Relaxed structures: amorphous Si67B33 oxynitride with 33% N

A learned potential made each cell by melting and quenching, and DFT then relaxed it at 0 K.

A cell of the glass, with its volume free (B13N21O42Si27), relaxed in r2SCAN+rVV10:
103
Lattice="11.2769 0 0 0 11.2769 0 0 0 11.2769" pbc="T T T"
N 8.965 1.816 0.055
O 9.502 10.299 0.242
Si 7.353 2.376 0.446
N 0.132 2.565 0.534
Si 8.891 8.802 0.452
B 9.944 2.681 0.592
N 7.41 4.063 0.734
N 9.739 3.878 1.42
Si 2.884 4.823 1.359
O 1.153 5.22 1.536
B 8.511 4.574 1.554
Si 0.12 3.8 1.702
O 3.73 6.128 1.695
N 4.366 8.793 1.665
O 6.87 1.671 1.803
N 8.765 8.301 2.109
N 8.405 5.751 2.384
B 9.286 6.945 2.397
O 1.847 7.701 2.417
O 2.996 3.735 2.549
Si 3.494 7.527 2.52
O 10.642 6.718 2.596
N 6.911 10.332 2.586
Si 5.206 10.021 2.684
Si 0.896 6.462 2.845
O 4.412 0.194 2.875
Si 7.423 0.664 2.901
O 9.087 0.666 2.884
O 0.502 3.394 3.211
Si 7.762 8.999 3.353
O 6.438 8.006 3.614
B 9.888 1.224 3.839
Si 1.937 3.877 3.83
B 8.086 5.682 3.762
O 11.234 0.739 3.937
N 1.699 5.59 4.101
N 3.895 7.319 4.166
O 6.962 1.247 4.343
B 4.365 11.175 4.266
O 7.501 4.619 4.393
O 8.559 6.766 4.438
N 4.824 9.816 4.4
O 9.396 2.029 4.814
Si 5.26 8.211 4.756
N 8.531 9.318 4.872
O 2.359 2.89 4.996
B 11.064 11.204 4.969
O 4.03 0.804 5.201
Si 2.802 6.443 5.17
Si 7.961 1.651 5.585
N 10.785 7.666 5.626
Si 9.175 7.805 5.56
B 7.363 4.394 5.724
B 9.075 10.421 5.699
Si 3.346 2.024 5.949
O 3.594 5.276 5.935
N 10.48 10.558 5.903
O 5.729 7.643 6.18
O 2.044 7.298 6.295
N 8.23 0.169 6.413
N 7.483 3.081 6.37
O 4.413 3.077 6.62
Si 0.478 7.106 6.788
N 6.887 5.198 6.865
O 8.294 7.497 6.916
O 2.454 1.378 7.166
Si 6.809 6.919 7.207
Si 3.841 4.5 7.324
O 0.18 5.476 7.275
B 6.844 3.838 7.445
Si 7.76 11.204 8.016
O 6.486 0.898 8.195
N 2.698 3.817 8.344
O 4.458 5.619 8.324
O 7.269 9.7 8.292
O 0.398 7.524 8.435
Si 2.728 2.098 8.591
O 6.224 3.439 8.577
Si 11.237 5.986 8.813
N 6.318 7.351 8.819
O 4.185 1.669 9.147
Si 5.762 1.96 9.128
O 8.875 0.224 9.163
O 9.732 5.833 9.415
Si 6.568 8.937 9.532
Si 5.173 6.346 9.565
N 1.638 2.307 9.89
Si 1.985 4.022 9.856
O 0.851 5.161 9.913
N 5.237 9.713 10.235
O 11.187 0.644 10.366
B 9.156 6.516 10.442
Si 9.598 0.358 10.592
O 6.283 1.916 10.635
O 5.777 5.23 10.588
O 4.177 7.22 10.578
B 0.62 1.763 10.7
O 7.557 8.799 10.831
O 7.941 6.121 10.904
O 9.791 7.588 11.041
O 2.98 4.327 11.135
B 7.019 5.128 11.127
Si 4.562 8.662 11.233

A cell of the glass, with its volume free (B13N21O42Si27), relaxed in r2SCAN+rVV10:
103
Lattice="10.7309 0 0 0 10.7309 0 0 0 10.7309" pbc="T T T"
Si 0.737 3.932 0.003
O 7.418 8.645 0.076
B 0.28 9.015 0.09
B 9.557 2.449 0.345
O 10.185 4.908 0.349
Si 8.437 9.863 0.289
O 5.964 2.247 0.381
Si 8.498 4.662 0.469
B 4.129 7.853 0.494
O 4.215 0.155 0.787
N 5.302 7.073 0.776
O 2.093 4.116 0.852
O 2.953 7.643 1.17
Si 5.069 1.392 1.412
N 0.579 9.116 1.504
N 9.275 2.194 1.693
O 4.009 2.485 1.964
Si 3.158 3.884 2.046
N 8.656 9.993 1.982
N 7.995 4.314 2.087
Si 1.951 8.351 2.208
O 6.161 0.572 2.328
O 4.093 5.191 2.274
B 8.366 3.002 2.485
Si 5.068 6.485 2.451
Si 10.232 9.866 2.665
B 9.531 1.519 2.933
Si 7.237 10.218 2.931
O 6.55 8.774 3.147
O 2.695 9.504 3.113
O 10.542 0.641 3.21
O 1.521 7.122 3.206
O 2.123 3.756 3.263
B 7.23 4.866 3.316
N 6.529 6.22 3.291
O 6.137 3.886 3.485
O 4.336 7.603 3.522
N 8.388 2.074 3.689
O 10.432 8.971 4.005
Si 6.981 7.565 4.21
Si 3.764 8.984 4.232
O 8.581 7.564 4.357
B 7.45 1.356 4.519
O 8.191 4.783 4.462
B 9.85 7.884 4.596
N 7.589 10.631 4.558
Si 2.49 3.683 4.82
Si 1.534 6.843 4.786
N 4.014 2.857 4.941
Si 5.641 3.372 4.886
N 4.723 10.286 4.889
N 6.259 1.812 5.198
N 2.169 5.362 5.33
Si 4.617 1.241 5.42
O 1.424 2.634 5.421
N 10.68 7.053 5.446
N 2.631 8.301 5.537
Si 6.383 9.894 5.543
O 1.811 0.011 5.759
N 6.411 8.174 5.754
Si 8 4.455 6.009
N 6.269 4.343 6.211
B 1.842 9.472 6.248
O 10.233 1.25 6.336
Si 1.083 1.388 6.361
B 5.416 5.353 6.5
O 8.727 3.119 6.556
N 4.503 6.224 6.598
B 9.095 1.826 6.814
O 8.519 5.752 6.855
Si 10.034 6.286 6.87
Si 3.495 7.458 6.949
O 4.18 1.243 6.973
Si 1.864 5.285 7.042
O 0.264 5.013 7.161
O 2.818 4.012 7.313
N 6.52 10.137 7.26
O 1.247 9.235 7.44
O 8.346 0.952 7.531
Si 6.023 8.477 7.499
O 4.38 8.617 7.595
B 7.046 0.655 7.8
N 2.162 6.805 7.821
O 1.569 1.726 7.883
O 10.217 7.341 8.107
Si 0.974 7.928 8.394
Si 4.625 1.405 8.513
Si 2.348 3.008 8.495
N 6.318 1.606 8.625
O 6.436 7.526 8.778
O 4.097 0.041 9.153
O 3.721 2.572 9.226
O 1.39 4.058 9.261
O 1.12 8.367 9.942
Si 7.185 1.966 10.085
N 8.437 3.125 10.305
O 4.174 8.831 10.295
O 9.862 9.556 10.312
O 7.871 0.502 10.404
Si 6.691 7.254 10.414
B 4.15 10.18 10.35
O 0.131 2.407 10.65
O 7.676 5.949 10.592

A cell of the glass, with its volume free (B13N19O41Si25), relaxed in r2SCAN+rVV10:
98
Lattice="10.8467 0 0 0 10.8467 0 0 0 10.8467" pbc="T T T"
B 3.939 6.707 0.265
N 0.283 10.555 0.266
N 7.509 3.334 0.409
B 10.841 4.756 0.634
O 9.242 1.248 0.814
O 3.247 5.67 0.772
Si 1.027 9.107 0.833
N 4.456 7.871 0.915
B 9.999 0.119 1.022
Si 4.05 1.762 1.154
N 9.574 5.4 1.203
O 3.052 0.519 1.341
O 0.031 7.841 1.261
O 3.31 3.134 1.428
O 1.021 4.601 1.529
Si 8.154 4.403 1.617
Si 2.624 4.568 1.733
Si 9.613 6.999 1.676
O 2.113 9.282 2.023
B 3.162 10.157 1.988
O 7.037 5.487 2.112
O 9.622 10.119 2.055
B 4.859 8.358 2.169
O 5.221 1.496 2.423
O 7.067 10.196 2.407
N 4.433 9.715 2.536
N 8.399 7.731 2.561
O 8.657 3.545 2.896
Si 8.439 9.469 2.929
O 5.72 7.697 2.993
Si 5.68 10.72 2.973
Si 7.019 6.74 3.204
O 2.96 4.858 3.298
O 2.006 0.169 4.032
Si 5.305 2.027 4.152
O 0.5 9.095 4.238
Si 8.166 2.962 4.305
O 6.511 3.066 4.346
O 8.549 1.406 4.362
O 5.765 0.493 4.484
B 1.732 9.719 4.495
N 3.759 2.515 4.571
N 8.606 9.632 4.592
Si 3.417 4.227 4.704
N 7.115 6.31 4.798
Si 2.597 1.236 5.172
O 2.569 9.064 5.325
Si 10.151 9.235 5.311
Si 8.717 0.282 5.504
O 8.875 3.618 5.573
N 4.601 5.129 5.643
O 10.592 5.731 5.56
N 1.335 2.04 5.819
Si 6.026 5.976 5.934
O 2.428 4.554 5.99
O 10.225 10.72 6.029
O 3.469 0.28 6.117
B 3.446 9.71 6.238
B 9.852 6.628 6.344
Si 9.866 4.513 6.48
N 9.91 8.05 6.501
B 0.806 2.727 6.75
B 3.535 5.036 6.664
O 7.869 0.667 6.835
N 9.029 5.783 7.201
N 4.171 9.007 7.169
N 0.023 3.564 7.519
N 6.219 6.207 7.639
O 3.659 5.206 7.98
O 6.691 9.578 8.086
Si 9.677 8.512 8.165
Si 5.07 9.861 8.228
O 5.016 0.687 8.252
Si 7.864 6.264 8.286
Si 7.8 10.728 8.299
O 9.256 10.04 8.51
O 6.266 3.024 8.809
Si 4.864 5.954 8.781
O 0.265 8.169 8.821
O 8.476 7.649 8.865
O 1.349 10.318 8.918
Si 10.786 3.017 9.223
Si 5.799 1.546 9.334
O 9.195 2.623 9.309
B 1.231 9.015 9.284
O 7.862 5.212 9.502
N 0.894 1.782 9.635
N 7.33 0.827 9.681
N 4.16 7.136 9.708
B 0.861 0.428 9.846
Si 6.742 4.13 9.913
O 4.814 9.571 9.869
O 5.39 4.996 10.033
O 0.042 4.365 10.202
B 4.51 8.373 10.367
O 1.894 8.568 10.419
Si 8.362 1.947 10.51
O 4.907 1.773 10.676

A cell of the glass, with its volume free (B13N21O42Si27), relaxed in r2SCAN+rVV10:
103
Lattice="11.0805 0 0 0 11.0805 0 0 0 11.0805" pbc="T T T"
Si 0.856 6.502 0.007
O 8.657 6.627 0.145
B 4.798 2.762 0.344
O 7.844 2.978 0.27
N 4.037 10.85 0.498
N 5.454 4.081 0.557
O 6.862 8.031 0.691
N 10.46 1.206 0.89
O 1.504 5.28 0.857
O 2.61 8.904 0.981
B 0.965 1.789 1.052
O 3.756 2.39 1.111
B 8.072 7.472 1.054
B 3.823 9.515 1.146
N 0.274 7.62 1.165
Si 1.044 9.142 1.17
Si 6.863 3.614 1.418
Si 3.419 0.901 1.717
N 0.43 2.997 1.746
B 10.251 2.34 1.779
N 1.736 0.851 1.975
Si 0.77 4.571 2.12
N 4.686 8.992 2.117
O 7.663 4.77 2.188
O 8.77 7.673 2.234
O 6.38 2.447 2.442
N 10.334 5.354 2.394
Si 10.304 7.069 2.435
O 0.668 9.844 2.597
B 0.797 0.122 2.855
N 9.354 2.719 2.888
Si 9.037 4.427 3.057
B 5.234 8.493 3.137
N 4.274 0.769 3.227
O 1.73 4.681 3.462
Si 5.855 1.449 3.58
O 10.894 7.487 3.893
N 11.014 0.583 3.975
O 7.019 0.432 4.062
O 5.798 7.98 4.216
Si 10.116 2.069 4.302
O 2.536 2.409 4.655
Si 1.6 3.707 4.746
N 8.733 4.814 4.659
Si 3.788 1.428 4.761
O 5.241 2.191 4.945
B 0.542 7.952 4.931
O 0.089 3.149 4.973
B 7.591 5.245 5.036
O 3.925 6.437 5.236
O 8.993 10.232 5.318
Si 10.588 10.557 5.25
Si 7.913 0.395 5.445
O 8.942 1.694 5.382
O 6.422 5.677 5.39
Si 5.436 6.964 5.437
O 0.42 9.234 5.364
O 1.441 7.169 5.646
O 3.492 0.412 6
Si 2.61 6.209 6.14
N 2.106 4.571 6.173
O 10.947 0.255 6.659
N 6.911 0.288 6.782
O 5.619 7.595 6.899
O 3.614 9.155 7.198
Si 3.479 10.751 7.444
B 5.944 0.264 7.619
Si 1.308 4.034 7.585
O 10.964 4.808 7.625
O 3.279 6.662 7.758
Si 0.732 0.758 7.865
Si 4.501 8.056 8.004
N 1.07 2.413 8.056
O 2.041 10.963 8.159
N 4.801 0.179 8.444
N 8.605 5.382 8.74
O 7.18 3.301 8.767
O 2.131 4.632 8.858
B 7.395 4.616 9.033
Si 10.184 4.933 9.037
O 10.868 0.794 9.337
Si 2.942 5.948 9.3
O 7.575 8.032 9.289
O 7.971 1.029 9.645
N 4.873 8.24 9.574
Si 0.445 2.384 9.686
O 10.382 3.497 9.832
N 6.551 5.476 9.821
Si 7.903 6.538 9.785
O 10.845 6.045 9.991
Si 7.103 2.317 10.054
O 4.165 5.392 10.111
O 2.067 7.02 10.11
B 7.822 10.865 10.21
Si 5.085 0.189 10.278
Si 6.352 8.607 10.265
N 6.527 10.309 10.37
N 5.502 1.855 10.524
B 5.396 5.031 10.559
O 8.995 10.255 10.592
O 1.521 2.071 10.81
Si 10.371 11.077 10.841
O 0.47 10.002 10.996

A cell of the glass, with its volume free (B13N21O42Si27), relaxed in r2SCAN+rVV10:
103
Lattice="10.7855 0 0 0 10.7855 0 0 0 10.7855" pbc="T T T"
N 8.402 2.929 0.071
O 0.411 4.45 0.199
O 10.781 7.004 0.186
O 9.07 0.371 0.297
O 7.783 7.276 0.27
O 1.796 8.773 0.35
O 1.813 0.284 0.497
B 1.902 1.634 0.516
Si 4.536 2.907 0.577
O 5.621 8.853 0.755
O 4.386 4.49 0.917
N 8.642 5.115 0.89
O 0.819 2.28 1.024
B 1.026 3.645 1.09
B 7.718 6.28 1.143
O 2.543 6.465 1.097
Si 1.269 7.477 1.128
O 5.085 1.944 1.744
B 5.962 9.791 1.656
Si 8.718 0.039 1.823
Si 8.498 3.453 1.79
Si 3.189 5.154 1.764
O 7.301 10.088 1.841
O 1.979 4.082 1.94
O 6.889 6.337 2.228
O 9.917 9.931 2.458
N 5.016 10.445 2.569
N 8.535 1.558 2.702
O 9.883 3.656 2.696
N 0.826 7.759 2.733
B 5.24 1.087 2.8
O 7.31 3.929 2.867
O 3.541 8.474 3.138
O 3.823 5.277 3.237
Si 7.21 5.418 3.533
B 4.412 9.482 3.511
Si 10.716 9.018 3.558
Si 9.797 2.407 3.756
Si 2.167 7.98 3.907
O 2.997 2.116 3.973
N 5.743 1.771 4.058
O 0.545 2.022 4.085
Si 7.458 1.463 4.205
B 1.759 2.718 4.203
O 8.518 6.133 4.286
N 1.367 9.378 4.516
O 1.743 4.028 4.58
O 7.622 10.704 4.644
Si 3.073 5.027 4.659
O 4.792 9.56 4.812
Si 4.334 2.364 4.942
O 6.312 5.662 4.907
N 2.348 6.587 4.929
O 8.633 2.419 4.955
N 9.777 9.035 5.034
N 4.167 3.998 5.605
Si 7.558 6.569 5.591
Si 8.262 9.535 5.595
N 7.093 8.213 5.668
Si 0.415 9.614 5.933
O 4.082 1.342 6.148
B 1.528 6.291 6.137
Si 5.528 8.852 6.065
N 0.182 5.985 6.208
B 9.787 5.932 6.627
O 4.485 7.739 6.598
N 0.293 0.283 6.666
N 8.439 5.965 7.008
O 0.985 8.501 7.051
O 8.397 10.165 7.074
O 2.371 5.993 7.198
N 5.757 10.145 7.166
Si 4.341 0.265 7.316
Si 4.551 4.089 7.29
O 3.031 10.113 7.344
O 5.87 3.139 7.583
Si 3.662 6.853 7.683
N 4.785 5.625 8.017
Si 2.061 9.086 8.09
Si 0.396 0.807 8.165
O 3.327 3.537 8.213
Si 7.19 10.271 8.19
B 8.225 5.503 8.386
O 1.645 1.69 8.621
N 4.441 1.156 8.746
O 2.965 7.911 8.737
N 7.284 1.12 8.931
Si 5.895 2.082 8.857
B 5.794 6.026 8.916
O 9.96 1.425 8.996
Si 3.094 2.188 9.046
O 6.996 5.358 8.958
O 1.19 10.007 9.216
N 9.244 5 9.302
N 7.362 9.154 9.328
O 5.557 7.096 9.709
Si 8.644 1.438 9.939
O 5.66 2.961 10.203
B 8.512 4.267 10.393
Si 6.595 8.208 10.362
B 1.583 9.963 10.595
N 3.042 2.356 10.75
Si 10.123 5.59 10.662

A cell of the glass, with its volume free (B13N21O42Si27), relaxed in r2SCAN+rVV10:
103
Lattice="11.1438 0 0 0 11.1438 0 0 0 11.1438" pbc="T T T"
N 3.18 2.858 0.016
B 2.414 4.091 0.081
Si 3.622 7.448 0.109
Si 7.536 11.059 0.123
O 2.316 0.327 0.3
N 8.67 4.09 0.415
O 10.776 5.871 0.58
N 7.245 1.469 0.666
Si 5.01 10.159 0.718
Si 8.661 2.378 0.833
Si 3.279 1.48 1.048
Si 1.171 6.252 0.996
N 4.752 0.633 1.193
N 4.183 6.215 1.199
N 4.256 8.695 1.216
N 2.109 4.83 1.267
N 6.64 10.282 1.251
Si 9.591 5.118 1.432
B 6.22 0.763 1.683
B 3.427 5.156 1.846
O 6.617 7.238 2.048
Si 4.995 7.438 2.125
O 9.397 2.184 2.25
O 1.231 7.204 2.297
N 8.763 6.137 2.513
N 2.769 1.935 2.608
N 10.322 4.343 2.799
B 7.357 6.31 2.765
B 10.362 2.912 2.941
O 6.558 1.068 3.005
N 3.935 4.529 3.064
B 9.832 5.569 3.504
B 0.675 7.473 3.521
O 0.104 2.134 3.636
O 4.488 7.101 3.637
Si 3.589 2.974 3.736
N 6.636 5.527 3.805
Si 1.614 1.618 3.858
Si 4.915 5.576 4.008
N 10.786 6.647 4.083
O 1.14 8.588 4.181
O 1.613 0.04 4.261
Si 6.459 1.848 4.372
O 4.99 2.53 4.459
O 3.737 9.492 4.494
O 7.562 3.06 4.557
Si 2.143 9.728 4.736
O 2.416 2.666 4.864
O 9.003 5.37 4.936
Si 7.483 4.618 4.971
N 6.221 8.65 5.111
O 8.715 8.079 5.204
B 7.452 8.384 5.17
Si 9.761 6.833 5.37
O 4.553 5.238 5.54
O 6.762 0.823 5.595
Si 4.718 9.015 5.73
O 2.18 9.55 6.344
N 6.729 4.893 6.541
B 5.349 5.329 6.648
O 4.124 7.832 6.674
O 4.997 10.296 6.735
O 0.196 2.6 6.949
O 10.228 6.782 6.863
Si 6.37 11.125 6.9
O 0.686 0.219 7.046
O 8.943 3.781 6.998
B 11.104 1.279 7.369
O 7.614 10.21 7.43
B 3.829 6.83 7.55
Si 1.368 10.013 7.618
Si 7.714 4.489 7.84
O 4.812 5.859 7.772
Si 10.054 3.001 7.886
O 0.295 8.884 7.955
O 6.044 1.095 8.086
O 2.593 6.719 8.124
N 9.897 1.304 8.202
Si 10.522 7.606 8.225
B 5.04 1.903 8.269
N 4.065 2.727 8.383
O 9.122 8.28 8.694
Si 7.958 9.38 8.798
O 8.308 5.61 8.936
O 2.256 10.354 8.939
O 7.516 3.406 9.096
O 0.167 6.495 9.079
O 6.614 8.559 9.189
O 1.66 1.751 9.288
O 10.172 3.83 9.277
Si 1.742 6.139 9.387
Si 2.81 2.931 9.454
Si 9.808 0.567 9.72
B 5.376 8.761 9.723
N 2.114 4.499 9.81
Si 8.715 4.298 9.891
O 4.513 7.704 9.888
Si 1.607 0.283 9.995
N 8.459 10.598 9.952
O 0.048 10.947 10.085
O 5.046 10.011 10.2
N 2.004 7.081 10.837
O 9.628 1.688 10.862
